Relaxed point defects in Zr5Ti7O24 (Pc)

Each is one defect in a periodic cell, named by the atoms that it adds and removes. Nearby atoms may have rearranged, and its site needn't be the most stable one. Unless it was free, the lattice is the bulk crystal's, which may come from another functional.

One interstitial Cl atom (ClO96Ti28Zr20, charge +3), loosely relaxed in r2SCAN:
145
Lattice="-10.7032 0 0.0163 -5.3497 0 -10.0206 0 -14.3918 0" pbc="T T T"
Zr -10.703 -13.316 -9.993
O -12.439 -7.35 -9.793
O -7.073 -7.363 -9.83
O -15.107 -7.121 -9.781
O -9.753 -7.068 -9.788
O -12.177 -2.377 -9.596
O -6.841 -2.46 -9.416
O -14.811 -11.868 -9.298
O -9.516 -11.832 -9.342
O -14.269 -4.869 -9.35
O -11.412 -9.554 -9.214
O -6.037 -9.524 -9.213
O -8.761 -4.872 -9.222
O -14.839 -2.195 -9.079
O -6.774 -11.966 -8.986
O -9.388 -2.357 -8.952
O -12.136 -12.052 -8.945
O -13.978 -9.583 -8.722
O -8.635 -9.55 -8.723
O -6.011 -4.793 -8.721
O -11.249 -4.772 -8.618
O -8.46 -14.377 -8.538
O -13.749 -0.117 -8.418
O -5.792 -14.256 -8.349
O -11.121 -0.116 -8.31
Ti -12.736 -8.357 -8.15
Ti -7.313 -8.382 -8.19
Ti -4.727 -6.001 -8.154
Ti -9.843 -6.214 -8.078
Zr -10.315 -10.718 -7.789
Zr -4.956 -10.724 -7.815
Zr -7.636 -3.625 -7.845
Cl -12.55 -4.56 -7.706
Zr -12.52 -1.716 -7.744
Ti -7.388 -13.089 -7.558
Ti -12.836 -13.06 -7.528
Ti -4.785 -1.176 -7.509
Ti -9.625 -1.059 -7.443
O -11.068 -7.355 -7.307
O -5.737 -7.379 -7.311
O -13.766 -7.062 -7.283
O -8.367 -7.051 -7.289
O -8.613 -11.885 -6.883
O -5.851 -2.5 -6.88
O -13.995 -11.888 -6.812
O -12.133 -9.549 -6.705
O -6.804 -9.543 -6.711
O -9.406 -4.841 -6.705
O -10.951 -2.358 -6.731
O -4.203 -5.003 -6.62
O -11.36 -12.081 -6.501
O -5.997 -11.973 -6.483
O -13.987 -2.237 -6.458
O -8.389 -2.196 -6.547
O -9.552 -9.601 -6.197
O -4.208 -9.589 -6.214
O -12.121 -4.858 -6.202
O -6.86 -4.781 -6.232
O -12.381 -14.339 -6.133
O -7.007 -14.096 -6.007
O -4.395 -0.074 -5.882
O -9.633 -0.022 -5.857
Ti -5.521 -8.406 -5.671
Ti -10.809 -8.367 -5.621
Ti -2.973 -6.24 -5.565
Ti -8.059 -6 -5.621
Zr -7.873 -10.764 -5.289
Zr -5.134 -3.682 -5.282
Zr -13.239 -10.706 -5.248
Zr -10.434 -3.683 -5.189
Ti -10.799 -13.185 -5.055
Ti -5.444 -13.173 -5.07
O -12.454 -7.406 -4.792
O -7.094 -7.378 -4.797
O -9.758 -7.063 -4.813
O -4.413 -7.145 -4.75
Zr -7.851 -1.063 -4.819
Zr -2.646 -1.059 -4.786
O -9.639 -11.94 -4.368
O -4.282 -11.907 -4.363
O -6.805 -2.688 -4.346
O -12.18 -2.64 -4.345
O -11.446 -9.592 -4.205
O -6.104 -9.584 -4.22
O -8.735 -4.863 -4.217
O -3.365 -4.921 -4.208
O -9.481 -2.29 -4.061
O -12.27 -12.134 -4.029
O -6.873 -12.079 -3.96
O -4.099 -2.386 -3.923
O -11.316 -4.902 -3.751
O -8.667 -9.634 -3.704
O -3.322 -9.617 -3.691
O -5.945 -4.933 -3.742
O -11.446 -0.074 -3.596
O -6.06 -0.091 -3.571
O -8.676 -0.012 -3.259
O -3.382 -14.38 -3.234
Ti -7.415 -8.381 -3.14
Ti -2.057 -8.393 -3.111
Ti -10.062 -6.122 -3.135
Ti -4.708 -6.102 -3.066
Zr -5.052 -10.77 -2.792
Zr -10.358 -10.737 -2.79
Zr -7.562 -3.83 -2.774
Zr -2.274 -3.746 -2.809
Ti -10.263 -1.244 -2.674
Ti -4.87 -1.216 -2.587
Ti -7.505 -13.158 -2.49
Ti -2.16 -13.141 -2.501
O -11.087 -7.421 -2.308
O -5.753 -7.41 -2.292
O -8.415 -7.062 -2.302
O -3.053 -7.061 -2.279
O -5.933 -2.584 -1.945
O -11.289 -2.548 -1.892
O -8.732 -11.976 -1.8
O -3.376 -11.955 -1.822
O -9.44 -4.891 -1.759
O -6.812 -9.555 -1.698
O -1.457 -9.557 -1.699
O -4.105 -4.902 -1.691
O -8.67 -2.446 -1.634
O -6.088 -12.056 -1.483
O -11.461 -12.031 -1.54
O -3.338 -2.488 -1.448
O -9.557 -9.639 -1.205
O -4.232 -9.614 -1.213
O -1.487 -4.844 -1.21
O -6.821 -4.852 -1.126
O -1.782 -14.277 -0.952
O -9.825 -0.331 -1.023
O -7.132 -14.262 -0.925
O -4.457 -0.414 -0.926
Ti -10.777 -8.358 -0.628
Ti -5.469 -8.37 -0.621
Ti -8.176 -6.057 -0.616
Ti -2.754 -6.048 -0.626
Zr -7.863 -10.753 -0.274
Zr -2.56 -10.731 -0.283
Zr -10.507 -3.671 -0.253
Zr -5.106 -3.543 -0.349
Ti -8.251 -1.26 -0.34
Ti -2.728 -1.277 -0.106
Zr -10.71 -13.228 -0.037

One interstitial Cl atom (ClO96Ti28Zr20, charge +5), loosely relaxed in r2SCAN:
145
Lattice="-10.7032 0 0.0163 -5.3497 0 -10.0206 0 -14.3918 0" pbc="T T T"
O -12.423 -7.358 -9.778
O -7.074 -7.343 -9.788
O -15.111 -7.048 -9.792
O -9.786 -7.003 -9.79
O -6.84 -2.471 -9.439
O -14.818 -11.807 -9.258
O -9.502 -11.822 -9.305
O -11.432 -9.546 -9.195
O -6.072 -9.495 -9.198
O -8.712 -4.856 -9.222
O -14.121 -4.849 -9.25
O -14.886 -2.243 -9.097
O -12.25 -2.192 -9.121
O -12.117 -12.087 -9
O -6.769 -11.946 -8.965
O -9.373 -2.332 -8.996
O -14.005 -9.521 -8.708
O -8.661 -9.528 -8.731
O -5.939 -4.782 -8.743
O -11.303 -4.668 -8.689
O -13.809 -14.374 -8.563
O -8.396 -14.349 -8.568
O -5.771 -14.262 -8.351
O -11.074 -0.22 -8.381
Ti -4.748 -6.084 -8.167
Ti -12.732 -8.338 -8.111
Ti -7.416 -8.324 -8.136
Ti -10.075 -6.006 -8.113
Zr -7.556 -3.692 -7.871
Cl -12.062 -1.29 -7.871
Zr -10.318 -10.702 -7.788
Zr -4.996 -10.636 -7.778
Zr -13.142 -3.95 -7.724
Ti -12.943 -12.957 -7.554
Ti -7.321 -13.053 -7.515
Ti -4.715 -1.193 -7.545
Ti -9.359 -1.081 -7.503
O -11.08 -7.33 -7.281
O -5.756 -7.344 -7.29
O -13.758 -6.974 -7.312
O -8.431 -6.975 -7.306
O -11.124 -2.181 -7.049
O -8.607 -11.899 -6.869
O -14.042 -11.8 -6.794
O -5.783 -2.493 -6.837
O -12.146 -9.508 -6.679
O -6.803 -9.513 -6.709
O -9.445 -4.776 -6.701
O -4.09 -4.848 -6.728
O -13.792 -2.269 -6.685
O -11.39 -12.011 -6.527
O -5.986 -11.982 -6.459
O -8.371 -2.257 -6.543
O -9.546 -9.587 -6.196
O -4.204 -9.531 -6.185
O -12.198 -4.833 -6.176
O -6.844 -4.813 -6.225
O -12.387 -14.153 -6.13
O -6.98 -14.134 -5.997
O -9.659 -0.061 -5.932
O -4.345 -0.109 -5.916
Ti -10.797 -8.354 -5.63
Ti -5.502 -8.344 -5.633
Ti -13.492 -6.123 -5.58
Ti -8.104 -6.04 -5.639
Zr -7.871 -10.758 -5.295
Zr -13.221 -10.679 -5.218
Zr -5.214 -3.756 -5.213
Ti -10.805 -13.18 -5.12
Zr -10.52 -3.845 -5.114
Ti -5.412 -13.223 -5.043
Zr -2.621 -1.078 -4.908
O -12.449 -7.39 -4.773
O -7.116 -7.368 -4.785
O -4.415 -7.057 -4.803
O -9.767 -7.043 -4.788
Zr -7.847 -1.08 -4.803
O -9.644 -11.946 -4.382
O -12.179 -2.679 -4.427
O -4.271 -11.923 -4.347
O -6.808 -2.676 -4.265
O -11.445 -9.568 -4.195
O -6.109 -9.567 -4.216
O -8.766 -4.86 -4.196
O -3.42 -4.891 -4.226
O -9.514 -2.311 -4.093
O -12.245 -12.106 -3.995
O -6.899 -12.115 -3.996
O -4.129 -2.37 -4.015
O -8.669 -9.642 -3.688
O -3.316 -9.604 -3.668
O -5.992 -4.94 -3.665
O -11.427 -0.089 -3.666
O -11.328 -4.939 -3.645
O -6.029 -0.093 -3.552
O -8.691 -0.025 -3.284
O -3.336 -0.036 -3.3
Ti -7.413 -8.414 -3.126
Ti -2.038 -8.366 -3.097
Ti -10.012 -6.154 -3.08
Ti -4.709 -6.143 -3.111
Zr -10.381 -10.762 -2.809
Zr -5.024 -10.713 -2.829
Zr -2.288 -3.759 -2.82
Zr -7.598 -3.803 -2.71
Ti -10.274 -1.237 -2.736
Ti -4.853 -1.269 -2.583
Ti -2.189 -13.16 -2.519
Ti -7.548 -13.142 -2.521
O -11.086 -7.413 -2.277
O -5.73 -7.434 -2.286
O -8.396 -7.065 -2.268
O -3.055 -7.056 -2.278
O -11.293 -2.537 -1.934
O -8.764 -11.988 -1.775
O -3.452 -12.048 -1.751
O -5.934 -2.55 -1.76
O -6.821 -9.534 -1.675
O -1.471 -9.52 -1.672
O -9.41 -4.895 -1.704
O -4.072 -4.901 -1.714
O -6.131 -11.993 -1.572
O -11.516 -11.99 -1.514
O -8.649 -2.418 -1.521
O -3.299 -2.442 -1.537
O -9.579 -9.634 -1.198
O -4.226 -9.632 -1.202
O -1.497 -4.823 -1.199
O -6.807 -4.856 -1.116
O -9.864 -0.274 -1.055
O -1.75 -14.278 -0.99
O -7.124 -14.251 -0.936
O -4.424 -0.378 -0.944
Ti -10.794 -8.381 -0.596
Ti -5.432 -8.359 -0.592
Ti -8.109 -6.097 -0.609
Ti -2.738 -6.065 -0.616
Zr -2.553 -10.718 -0.274
Zr -5.024 -3.722 -0.322
Zr -10.511 -3.642 -0.321
Ti -8.398 -1.07 -0.275
Zr -5.295 -13.149 -0.207
Zr -7.895 -10.702 -0.25
Ti -2.697 -1.28 -0.185
Zr -0.016 -13.157 -0.027

One interstitial Cl atom (ClO96Ti28Zr20, charge +7), loosely relaxed in r2SCAN:
145
Lattice="-10.7032 0 0.0163 -5.3497 0 -10.0206 0 -14.3918 0" pbc="T T T"
O -12.447 -7.369 -9.794
O -7.079 -7.329 -9.799
O -15.133 -7.015 -9.797
O -9.773 -7.017 -9.802
O -12.221 -2.453 -9.416
O -6.818 -2.423 -9.382
O -9.465 -11.816 -9.261
O -6.139 -9.516 -9.303
O -11.426 -9.52 -9.229
O -14.1 -4.834 -9.207
O -8.747 -4.843 -9.23
O -6.819 -12.09 -9.098
O -14.775 -2.309 -9.093
O -12.112 -12 -9.025
O -9.431 -2.347 -9.009
O -14.931 -12.15 -8.816
O -14.01 -9.626 -8.737
O -8.659 -9.519 -8.741
O -11.314 -4.769 -8.726
O -5.977 -4.795 -8.718
O -11.006 -14.324 -8.492
O -8.333 -0.109 -8.492
O -5.471 -14.122 -8.263
O -13.86 -14.152 -8.156
Ti -7.42 -8.297 -8.155
Ti -12.738 -8.328 -8.115
Ti -10.082 -6.023 -8.138
Ti -4.72 -6.034 -8.133
Zr -5.037 -10.343 -7.85
Zr -12.939 -3.65 -7.855
Zr -7.664 -3.644 -7.855
Zr -10.28 -10.611 -7.81
Ti -12.131 -13.204 -7.568
Ti -7.468 -13.135 -7.633
Ti -4.705 -1.504 -7.603
Cl -4.246 -13.165 -7.478
Ti -9.977 -1.272 -7.503
O -5.707 -7.451 -7.327
O -11.113 -7.375 -7.311
O -13.778 -7.027 -7.311
O -8.437 -7.008 -7.325
O -11.244 -2.43 -6.854
O -13.818 -12.219 -6.826
O -5.457 -12.221 -6.809
O -8.431 -11.833 -6.816
O -5.932 -2.503 -6.839
O -12.165 -9.576 -6.717
O -6.756 -9.616 -6.742
O -9.454 -4.834 -6.736
O -4.101 -4.836 -6.723
O -8.601 -2.295 -6.559
O -13.987 -2.228 -6.612
O -11.131 -12.037 -6.506
O -6.878 -4.82 -6.255
O -4.342 -14.211 -6.181
O -4.187 -9.599 -6.177
O -9.549 -9.534 -6.179
O -12.213 -4.782 -6.243
O -12.187 -14.189 -5.959
O -6.937 -14.033 -5.983
O -9.64 -0.056 -5.934
Ti -13.462 -6.007 -5.658
Ti -8.136 -6.018 -5.676
Ti -10.857 -8.293 -5.628
Ti -5.482 -8.306 -5.589
Zr -10.518 -3.691 -5.266
Zr -13.248 -10.679 -5.193
Zr -7.992 -10.593 -5.214
Zr -5.208 -3.769 -5.218
Zr -13.239 -1.156 -4.977
Zr -7.949 -1.105 -4.973
Ti -10.686 -13.255 -4.945
Ti -5.616 -13.195 -4.778
O -12.466 -7.357 -4.804
O -7.12 -7.381 -4.833
O -4.409 -7.059 -4.801
O -9.781 -7.04 -4.81
O -4.342 -11.891 -4.371
O -6.839 -2.658 -4.362
O -12.168 -2.635 -4.325
O -9.628 -11.868 -4.248
O -11.514 -9.574 -4.24
O -6.157 -9.562 -4.23
O -8.771 -4.856 -4.241
O -3.411 -4.873 -4.225
O -12.321 -12.144 -4.067
O -4.144 -2.344 -4.08
O -6.957 -12.088 -4.039
O -9.525 -2.301 -4.049
O -3.341 -9.599 -3.684
O -11.331 -4.885 -3.72
O -5.99 -4.943 -3.714
O -8.735 -9.52 -3.612
O -5.955 -0.038 -3.472
O -11.287 -14.374 -3.447
O -3.288 -0.04 -3.444
O -8.637 0.001 -3.338
Ti -7.415 -8.27 -3.127
Ti -2.064 -8.315 -3.133
Ti -10.052 -6.051 -3.14
Ti -4.672 -6.1 -3.107
Zr -5.049 -10.664 -2.821
Zr -10.423 -10.609 -2.797
Zr -7.597 -3.808 -2.824
Zr -2.276 -3.764 -2.787
Ti -2.245 -13.171 -2.595
Ti -10.187 -1.278 -2.587
Ti -4.731 -1.33 -2.561
Ti -7.648 -13.165 -2.424
O -11.081 -7.402 -2.336
O -5.738 -7.403 -2.312
O -8.411 -7.001 -2.272
O -3.07 -7.044 -2.269
O -11.263 -2.566 -1.872
O -5.914 -2.545 -1.893
O -3.527 -12.089 -1.743
O -6.811 -9.491 -1.7
O -1.473 -9.482 -1.724
O -4.086 -4.87 -1.716
O -9.429 -4.848 -1.71
O -8.569 -2.364 -1.67
O -6.232 -11.935 -1.586
O -0.889 -11.91 -1.634
O -8.909 -12.12 -1.466
O -3.276 -2.404 -1.549
O -4.232 -9.626 -1.21
O -1.487 -4.853 -1.194
O -6.829 -4.836 -1.174
O -9.583 -9.641 -1.141
O -1.703 -14.258 -0.975
O -4.344 -0.345 -0.97
O -7.091 -14.244 -0.95
O -9.735 -0.385 -0.885
Ti -10.807 -8.287 -0.657
Ti -5.434 -8.324 -0.615
Ti -8.109 -6.031 -0.586
Ti -2.79 -6.046 -0.598
Zr -10.717 -13.144 -0.339
Zr -7.767 -10.651 -0.321
Zr -2.555 -10.734 -0.296
Zr -10.562 -3.738 -0.296
Zr -5.146 -3.652 -0.299
Ti -8.043 -1.336 -0.301
Zr -5.237 -13.123 -0.238
Ti -2.714 -1.229 -0.094

One interstitial Cl atom (ClO96Ti28Zr20, atomic moments summing to 0.9 μB), loosely relaxed in r2SCAN:
145
Lattice="-10.7032 0 0.0163 -5.3497 0 -10.0206 0 -14.3918 0" pbc="T T T"
O -12.386 -7.273 -9.842
O -7.044 -7.329 -9.828
O -15.082 -7.007 -9.833
O -9.72 -6.97 -9.84
O -9.455 -11.845 -9.353
O -12.215 -2.408 -9.417
O -6.854 -2.45 -9.418
O -14.806 -11.759 -9.344
O -11.35 -9.452 -9.253
O -5.992 -9.498 -9.24
O -14.032 -4.824 -9.222
O -8.633 -4.849 -9.212
O -6.782 -11.962 -9.048
O -14.821 -2.346 -8.97
O -12.09 -11.931 -8.924
O -9.429 -2.395 -8.918
O -11.242 -4.7 -8.763
O -5.906 -4.745 -8.773
O -13.941 -9.477 -8.746
O -8.577 -9.543 -8.741
O -8.532 -0.091 -8.488
O -5.857 -14.264 -8.387
O -13.882 -0.051 -8.426
O -11.16 -14.223 -8.32
Ti -12.688 -8.263 -8.194
Ti -7.332 -8.311 -8.156
Ti -4.7 -5.996 -8.178
Ti -10.024 -5.944 -8.179
Zr -10.303 -10.708 -7.853
Zr -12.996 -3.57 -7.85
Ti -7.556 -13.094 -7.761
Zr -4.895 -10.654 -7.797
Zr -7.661 -3.558 -7.844
Ti -12.787 -13.142 -7.585
Ti -4.784 -1.18 -7.597
Ti -10.107 -1.152 -7.529
O -5.669 -7.351 -7.318
O -11.032 -7.277 -7.336
O -13.711 -6.972 -7.342
O -8.362 -7.011 -7.326
O -8.634 -11.872 -6.903
O -13.896 -11.796 -6.928
O -11.362 -2.368 -6.87
O -5.996 -2.395 -6.866
O -12.053 -9.443 -6.78
O -6.718 -9.523 -6.721
O -9.453 -4.856 -6.701
O -4.114 -4.866 -6.72
O -6.017 -12.023 -6.597
O -14.104 -2.374 -6.511
O -8.767 -2.375 -6.476
O -11.339 -11.898 -6.431
O -9.493 -9.562 -6.252
O -6.852 -4.78 -6.299
O -12.211 -4.733 -6.278
O -7.236 -14.171 -6.183
O -4.106 -9.554 -6.215
O -4.433 -0.106 -6.014
O -12.45 -14.005 -5.909
O -9.816 -0.126 -5.871
Ti -10.71 -8.286 -5.702
Ti -13.419 -6.007 -5.677
Ti -8.06 -6.003 -5.676
Ti -5.398 -8.334 -5.644
Zr -13.003 -10.63 -5.4
Ti -5.781 -13.407 -5.346
Zr -7.84 -10.748 -5.336
Zr -10.523 -3.599 -5.336
Zr -5.167 -3.636 -5.316
Ti -10.792 -13.148 -5.043
Zr -2.696 -1.139 -5.034
Zr -8.029 -1.185 -4.935
O -7.039 -7.361 -4.841
O -12.391 -7.329 -4.846
O -4.347 -7.051 -4.831
O -9.692 -7.043 -4.811
Cl -4.114 -12.134 -4.377
O -9.561 -11.909 -4.402
O -6.916 -2.762 -4.433
O -12.173 -2.555 -4.361
O -11.34 -9.496 -4.266
O -6.014 -9.586 -4.21
O -8.691 -4.876 -4.217
O -3.328 -4.857 -4.237
O -6.931 -12.238 -4.117
O -4.137 -2.38 -3.964
O -6.063 -0.503 -4.038
O -12.101 -11.959 -3.922
O -9.497 -2.374 -3.928
O -11.275 -4.819 -3.767
O -8.591 -9.617 -3.743
O -3.211 -9.609 -3.735
O -5.912 -4.871 -3.749
O -11.222 -14.279 -3.425
Ti -7.39 -8.31 -3.183
Ti -2 -8.324 -3.188
Ti -10.043 -6.032 -3.178
Ti -4.644 -6.033 -3.167
O -3.146 -0.151 -3.239
O -8.552 -0.085 -3.238
Zr -10.339 -10.749 -2.852
Zr -7.646 -3.701 -2.776
Zr -2.294 -3.654 -2.815
Zr -5.015 -10.537 -2.629
Ti -10.174 -1.195 -2.553
O -5.558 -13.718 -2.465
Ti -7.468 -13.165 -2.502
Ti -2.087 -13.146 -2.508
Ti -4.788 -1.134 -2.54
O -5.682 -7.353 -2.353
O -11.04 -7.356 -2.324
O -8.368 -7.014 -2.314
O -2.994 -7.02 -2.319
O -11.341 -2.476 -1.889
O -5.984 -2.452 -1.928
O -8.704 -11.94 -1.836
O -3.346 -11.928 -1.791
O -1.404 -9.496 -1.736
O -6.77 -9.407 -1.71
O -9.446 -4.865 -1.716
O -4.083 -4.86 -1.708
O -11.418 -11.983 -1.503
O -3.355 -2.425 -1.467
O -6.192 -11.728 -1.382
O -8.708 -2.427 -1.446
O -9.523 -9.586 -1.256
O -1.476 -4.787 -1.25
O -4.142 -9.485 -1.192
O -6.832 -4.791 -1.209
O -1.78 -14.21 -0.905
O -9.814 -0.361 -0.899
O -7.271 -14.135 -0.748
Ti -10.744 -8.338 -0.655
O -4.435 -0.487 -0.718
Ti -5.447 -8.213 -0.629
Ti -8.125 -5.992 -0.645
Ti -2.716 -6.018 -0.644
Zr -5.139 -3.536 -0.358
Zr -7.837 -10.702 -0.302
Zr -2.467 -10.676 -0.311
Zr -10.513 -3.595 -0.334
Zr -5.383 -13.206 -0.136
Ti -2.741 -1.207 -0.061
Zr -10.648 -13.19 -0.022
Ti -8.141 -1.203 -0.036

One interstitial Cl atom (ClO96Ti28Zr20, charge +2, atomic moments summing to 0.9 μB), loosely relaxed in r2SCAN:
145
Lattice="-10.7032 0 0.0163 -5.3497 0 -10.0206 0 -14.3918 0" pbc="T T T"
Zr -10.667 -13.214 -10.005
O -12.417 -7.326 -9.836
O -7.06 -7.326 -9.826
O -15.104 -7.036 -9.819
O -9.751 -7.007 -9.829
O -9.459 -11.775 -9.356
O -14.941 -11.717 -9.381
O -12.253 -2.521 -9.415
O -6.934 -2.444 -9.382
O -6.02 -9.514 -9.221
O -11.35 -9.446 -9.231
O -14.077 -4.861 -9.222
O -8.733 -4.815 -9.243
O -6.841 -12.038 -9.014
O -14.887 -2.398 -9.016
O -9.547 -2.302 -8.973
Cl -14.154 -13.353 -8.868
O -12.019 -11.84 -8.894
O -8.602 -9.511 -8.757
O -13.937 -9.538 -8.734
O -11.306 -4.767 -8.737
O -5.971 -4.779 -8.748
O -8.527 -0.034 -8.47
O -5.838 -14.345 -8.377
O -13.656 -0.471 -8.26
O -11.168 -14.194 -8.249
Ti -12.699 -8.304 -8.156
Ti -7.351 -8.295 -8.164
Ti -10.071 -6.008 -8.166
Ti -4.719 -6.024 -8.176
Zr -10.241 -10.617 -7.841
Zr -13.031 -3.662 -7.836
Zr -7.702 -3.64 -7.815
Zr -4.962 -10.593 -7.722
Ti -7.467 -13.137 -7.565
Ti -4.842 -1.324 -7.544
Ti -10.109 -1.176 -7.48
Ti -12.45 -12.931 -7.289
O -11.059 -7.321 -7.301
O -5.716 -7.346 -7.313
O -13.737 -7.003 -7.326
O -8.394 -6.991 -7.342
O -8.581 -11.848 -6.877
O -13.851 -11.785 -6.804
O -6.053 -2.459 -6.837
O -11.393 -2.35 -6.841
O -12.092 -9.489 -6.713
O -6.742 -9.521 -6.734
O -4.134 -4.899 -6.724
O -9.467 -4.83 -6.731
O -5.934 -11.994 -6.52
O -3.476 -2.469 -6.506
O -8.755 -2.336 -6.506
O -11.202 -11.917 -6.39
O -12.232 -4.757 -6.25
O -6.884 -4.788 -6.252
O -9.485 -9.537 -6.207
O -4.149 -9.509 -6.193
O -7.053 -14.061 -5.956
O -4.437 -0.138 -5.986
O -9.749 -0.094 -5.859
O -12.336 -14.034 -5.784
Ti -13.449 -6.038 -5.659
Ti -8.125 -6.029 -5.672
Ti -10.772 -8.331 -5.648
Ti -5.456 -8.297 -5.627
Zr -7.822 -10.724 -5.293
Zr -5.173 -3.696 -5.29
Zr -10.546 -3.626 -5.297
Zr -13.173 -10.633 -5.241
Ti -5.411 -13.181 -5.078
Zr -13.417 -1.179 -5.081
Zr -7.983 -1.129 -4.97
Ti -10.708 -13.22 -4.883
O -7.091 -7.352 -4.827
O -12.433 -7.349 -4.8
O -9.747 -7.03 -4.814
O -4.383 -7.036 -4.817
O -4.22 -11.925 -4.383
O -6.81 -2.615 -4.356
O -9.531 -11.911 -4.324
O -12.177 -2.547 -4.336
O -11.399 -9.53 -4.209
O -6.057 -9.542 -4.235
O -8.738 -4.86 -4.233
O -3.371 -4.864 -4.235
O -12.174 -12.022 -3.969
O -6.811 -12.048 -3.959
O -9.483 -2.372 -3.963
O -4.12 -2.408 -3.94
O -8.628 -9.6 -3.711
O -3.293 -9.581 -3.684
O -5.957 -4.878 -3.741
O -11.314 -4.826 -3.744
O -5.889 -14.359 -3.491
O -3.206 -0.1 -3.38
O -11.181 -14.255 -3.321
O -8.54 -0.083 -3.273
Ti -7.393 -8.329 -3.158
Ti -10.073 -6.043 -3.154
Ti -2.029 -8.318 -3.138
Ti -4.68 -6.061 -3.146
Zr -5.016 -10.762 -2.828
Zr -10.336 -10.713 -2.808
Zr -7.625 -3.742 -2.834
Zr -2.318 -3.657 -2.815
Ti -2.199 -13.156 -2.611
Ti -4.821 -1.225 -2.575
Ti -7.461 -13.17 -2.49
Ti -10.162 -1.255 -2.547
O -11.075 -7.365 -2.307
O -5.725 -7.374 -2.34
O -8.395 -7.029 -2.314
O -3.052 -7.033 -2.289
O -11.338 -2.509 -1.871
O -5.993 -2.483 -1.877
O -8.686 -11.972 -1.784
O -3.384 -11.967 -1.847
O -6.782 -9.509 -1.716
O -1.434 -9.484 -1.704
O -9.478 -4.896 -1.704
O -4.116 -4.876 -1.718
O -6.097 -12.002 -1.471
O -11.509 -11.938 -1.528
O -8.704 -2.484 -1.518
O -3.374 -2.435 -1.442
O -9.53 -9.602 -1.22
O -4.206 -9.609 -1.24
O -6.857 -4.811 -1.217
O -1.527 -4.803 -1.237
O -1.855 -14.264 -0.966
O -4.438 -0.309 -0.957
O -7.131 -14.278 -0.854
O -9.796 -0.409 -0.893
Ti -5.4 -8.32 -0.664
Ti -10.776 -8.344 -0.63
Ti -8.118 -6.047 -0.637
Ti -2.769 -6.03 -0.631
Zr -7.792 -10.654 -0.317
Zr -2.507 -10.717 -0.317
Zr -10.564 -3.679 -0.326
Zr -5.172 -3.632 -0.33
Zr -0.229 -13.294 -0.185
Ti -8.097 -1.373 -0.17
Ti -2.823 -1.246 -0.035
